Relaxed point defects in ReTe2 (P-1)

Each is one defect in a periodic cell, named by the atoms that it adds and removes. Nearby atoms may have rearranged, and its site needn't be the most stable one. Unless it was free, the lattice is the bulk crystal's, which may come from another functional.

One interstitial Re atom (Re17Te32, charge +5), loosely relaxed in r2SCAN+rVV10:
49
Lattice="1.7901 -7.8819 -7.2725 -8.8253 -1.6173 -7.014 8.7444 4.664 -7.0189" pbc="T T T"
Te 1.14 -5.922 -16.5
Te -3.037 -5.929 -16.44
Te 0.704 0.566 -15.889
Te 6.096 -2.791 -15.724
Te -0.775 -2.809 -15.624
Te 2.584 -2.597 -15.432
Re 2.863 -5.201 -14.433
Re -3.08 -7.518 -14.27
Re 0.151 -5.106 -14.265
Re -2.088 -5.088 -14.188
Re 2.775 0.994 -14.174
Re 4.59 -1.305 -14.113
Re -2.418 -1.346 -14.014
Re 0.56 -1.171 -13.959
Te 4.399 -3.727 -12.846
Te 7.726 -3.659 -12.811
Te 0.827 2.401 -12.802
Te -0.903 -6.994 -12.6
Te 0.601 -3.42 -12.346
Te 2.664 -0.73 -12.256
Te -4.587 -6.837 -12.206
Te -2.394 -3.435 -12.229
Te 6.053 -0.439 -12.07
Te -1.009 -0.372 -11.972
Te 2.512 -4.433 -9.3
Te -4.405 -4.339 -9.164
Te 2.683 1.946 -9.094
Te 6.125 1.918 -9.09
Te -1.031 -4.076 -8.936
Te 0.7 -7.292 -8.55
Te -6.244 -1.294 -8.593
Te 0.967 -1.266 -8.647
Te 4.4 -1.11 -8.371
Te -2.78 -0.93 -8.33
Re 2.79 -6.081 -7.259
Re 1.057 -3.689 -7.252
Re 4.06 -3.649 -7.318
Re 4.393 2.578 -7.153
Re -1.212 -5.871 -7.103
Re -2.943 -3.463 -7.119
Re -0.571 0.309 -7.111
Re 2.429 0.282 -7.054
Re 7.561 2.772 -7.063
Te -0.85 -2.187 -5.89
Te 2.58 -2.136 -5.671
Te -4.56 -2.022 -5.578
Te 0.875 -5.485 -5.392
Te 4.384 0.817 -5.253
Te 0.899 1.074 -5.052
